Relaxed structures from a DFT study of a free-standing (001) film of 6 cation layers cut from brookite (Pbca) TiO2; indexed on a 9.2 × 5.4 × 5.1 Å cell, with 2 × (O replaced by NH) on each face per 50 Å² cell

They can include metastable forms, forms that only their symmetry keeps from distorting, and reference structures, such as a clean host or a free molecule. Many lattices were held, and may come from another functional. Learned potentials proposed many of the starting structures, and made any amorphous part.

A film (4 H, 4 N, 44 O and 24 Ti atoms), relaxed in r2SCAN+rVV10:
76
Lattice="5.4414 0 0 0 9.1668 0 0 0 30.5" pbc="T T F"
H 3.782 6.572 6.994
O 0.902 2.13 7.64
H 4.902 7.626 7.628
N 4.12 7.01 7.844
O 1.358 8.664 8.183
O 3.532 4.394 8.276
Ti 1.956 3.457 8.451
Ti 0.608 1.024 9.028
O 4.05 0.185 9.138
O 0.742 4.615 9.093
Ti 2.785 8.064 9.103
Ti 4.543 5.56 9.286
N 1.958 2.37 9.931
O 4.852 2.177 10.124
O 3.055 6.53 10.227
O 0.218 7.002 10.284
O 1.893 9.07 10.667
Ti 3.343 1.223 10.83
Ti 0.51 3.46 11.005
O 4.508 4.651 11.019
Ti 0.546 7.868 11.745
O 4.62 0.049 11.764
O 1.872 4.509 11.8
Ti 3.252 5.779 12.004
O 3.286 2.073 12.505
O 0.567 2.495 12.588
O 2.113 7.106 12.775
O 4.832 6.672 12.852
Ti 4.932 1.088 13.413
Ti 2.221 3.38 13.462
O 3.544 4.662 13.623
O 0.876 9.118 13.597
O 3.559 0.067 14.338
O 0.831 4.498 14.331
Ti 4.946 5.785 14.534
Ti 2.151 8.014 14.495
O 4.836 2.089 15.098
O 2.137 2.479 15.112
O 3.303 6.69 15.388
O 0.605 7.081 15.402
Ti 3.29 1.155 16.005
Ti 0.495 3.384 15.966
O 4.61 4.671 16.169
O 1.882 9.102 16.162
O 4.565 0.051 16.903
O 1.897 4.507 16.877
Ti 3.22 5.789 17.038
Ti 0.509 8.081 17.087
O 0.609 2.497 17.648
O 3.328 2.063 17.724
O 4.874 6.674 17.912
O 2.155 7.096 17.995
Ti 2.189 3.39 18.496
O 3.569 4.66 18.7
O 0.821 9.12 18.735
Ti 4.895 1.301 18.755
O 0.934 4.518 19.481
Ti 4.932 5.709 19.495
Ti 2.098 7.946 19.67
O 3.548 0.099 19.833
O 5.222 2.166 20.216
O 2.386 2.638 20.272
O 0.59 6.992 20.376
N 3.483 6.799 20.569
Ti 0.898 3.609 21.214
Ti 2.656 1.105 21.397
O 4.699 4.553 21.406
O 1.391 8.983 21.362
Ti 4.833 8.145 21.472
Ti 3.486 5.712 22.049
O 1.909 4.774 22.223
O 4.083 0.505 22.317
N 1.321 2.158 22.656
H 0.539 1.543 22.871
O 4.539 7.039 22.86
H 1.659 2.596 23.506

A film (4 H, 4 N, 44 O and 24 Ti atoms), relaxed in r2SCAN+rVV10:
76
Lattice="5.4414 0 0 0 9.1668 0 0 0 31.5" pbc="T T F"
H 4.116 2.722 7.021
H 3.031 1.498 7.264
N 3.662 2.147 7.728
O 0.935 2.433 8.047
O 0.849 8.888 8.731
Ti 5.179 1.193 8.828
O 3.57 4.791 8.781
Ti 2.245 3.391 8.879
N 3.56 0.101 9.583
O 0.846 4.555 9.655
Ti 2.07 8.17 9.929
Ti 4.701 5.563 9.973
O 5.032 2.05 10.469
O 2.265 2.585 10.5
O 3.2 6.644 10.755
O 0.45 7.071 10.758
Ti 3.414 1.081 11.172
Ti 0.639 3.436 11.376
O 4.549 4.587 11.502
O 1.843 9.125 11.475
O 4.581 0.055 12.276
O 1.861 4.534 12.283
Ti 0.468 7.925 12.402
Ti 3.174 5.863 12.488
O 3.356 2.124 13.034
O 0.623 2.48 13.004
O 4.797 6.682 13.33
O 2.068 7.085 13.332
Ti 4.904 1.2 13.922
Ti 2.263 3.33 13.885
O 3.521 4.697 14.1
O 0.806 9.091 14.097
O 3.527 0.088 14.828
O 0.795 4.51 14.824
Ti 4.868 5.74 15.029
Ti 2.121 8.052 15.065
O 4.851 2.112 15.579
O 2.132 2.496 15.583
O 3.256 6.693 15.917
O 0.536 7.077 15.919
Ti 0.546 3.47 16.436
Ti 3.242 1.157 16.468
O 4.582 4.673 16.672
O 1.871 9.095 16.673
O 4.586 0.114 17.399
O 1.861 4.509 17.402
Ti 3.204 5.786 17.577
Ti 0.404 7.914 17.614
O 3.31 2.097 18.172
O 0.6 2.5 18.166
O 4.751 6.71 18.467
O 2.044 7.066 18.493
Ti 4.935 1.28 19.012
Ti 2.2 3.341 19.097
O 3.527 4.639 19.222
O 0.808 9.118 19.214
O 3.56 0.003 19.998
O 0.824 4.541 20.023
Ti 2.027 8.021 20.124
Ti 4.694 5.665 20.327
O 4.909 2.062 20.742
O 2.218 2.489 20.745
O 3.075 6.632 21.026
O 0.402 7.168 21.001
Ti 3.407 0.981 21.526
Ti 0.597 3.589 21.569
O 1.821 9.14 21.841
N 4.55 4.687 21.918
Ti 0.42 7.975 22.621
O 4.538 0.21 22.719
Ti 2.928 5.779 22.67
O 1.82 4.306 22.768
O 1.734 7.021 23.452
N 4.446 6.731 23.77
H 5.077 6.081 24.233
H 3.994 7.305 24.479

A film (4 H, 4 N, 44 O and 24 Ti atoms), relaxed in r2SCAN+rVV10:
76
Lattice="5.4414 0 0 0 9.1668 0 0 0 31" pbc="T T F"
H 1.075 7.167 7.005
H 2.193 6.112 7.642
O 3.637 2.444 7.651
N 1.411 6.729 7.855
O 4.087 5.079 8.192
O 0.825 0.176 8.284
Ti 4.693 1.118 8.46
Ti 3.346 3.549 9.042
Ti 0.072 5.678 9.112
O 3.474 9.13 9.107
O 1.337 4.39 9.15
Ti 1.835 8.18 9.297
N 4.697 2.203 9.94
O 2.148 2.401 10.136
O 0.346 7.211 10.238
O 2.952 6.74 10.296
O 4.625 4.669 10.676
Ti 0.638 3.36 10.84
Ti 3.245 1.108 11.006
O 1.798 9.091 11.028
O 4.602 0.064 11.81
O 1.916 4.523 11.776
Ti 3.271 5.88 11.762
Ti 0.535 7.961 12.012
O 0.584 2.5 12.515
O 3.306 2.077 12.596
O 4.838 6.64 12.788
O 2.114 7.071 12.867
Ti 2.236 3.471 13.428
Ti 4.952 1.211 13.473
O 3.61 4.625 13.613
O 0.829 9.08 13.636
O 3.555 0.072 14.349
O 0.858 4.518 14.341
Ti 4.878 5.726 14.511
Ti 2.191 7.966 14.554
O 4.877 2.107 15.107
O 2.142 2.485 15.102
O 3.313 6.661 15.422
O 0.575 7.057 15.41
Ti 3.225 1.136 15.965
Ti 0.588 3.444 15.983
O 4.631 4.661 16.175
O 1.9 9.063 16.192
O 4.616 0.091 16.906
O 1.907 4.489 16.922
Ti 3.265 5.754 17.114
Ti 0.442 7.908 17.099
O 3.34 2.07 17.686
O 0.633 2.482 17.682
O 4.801 6.686 17.978
O 2.092 7.042 17.998
Ti 4.959 1.242 18.517
Ti 2.244 3.311 18.613
O 3.577 4.614 18.734
O 0.846 9.097 18.72
O 0.867 4.517 19.536
O 3.602 9.144 19.507
Ti 2.065 7.994 19.622
Ti 4.744 5.649 19.839
O 4.946 2.037 20.248
O 2.259 2.466 20.261
O 3.119 6.61 20.533
O 0.449 7.147 20.509
Ti 3.451 0.955 21.038
Ti 0.635 3.564 21.08
N 4.591 4.665 21.427
O 1.862 9.12 21.351
Ti 0.468 7.957 22.131
O 4.581 0.187 22.232
Ti 2.97 5.758 22.177
O 1.858 4.288 22.276
O 1.779 7.002 22.962
N 4.493 6.704 23.276
H 5.127 6.048 23.725
H 4.049 7.271 23.995
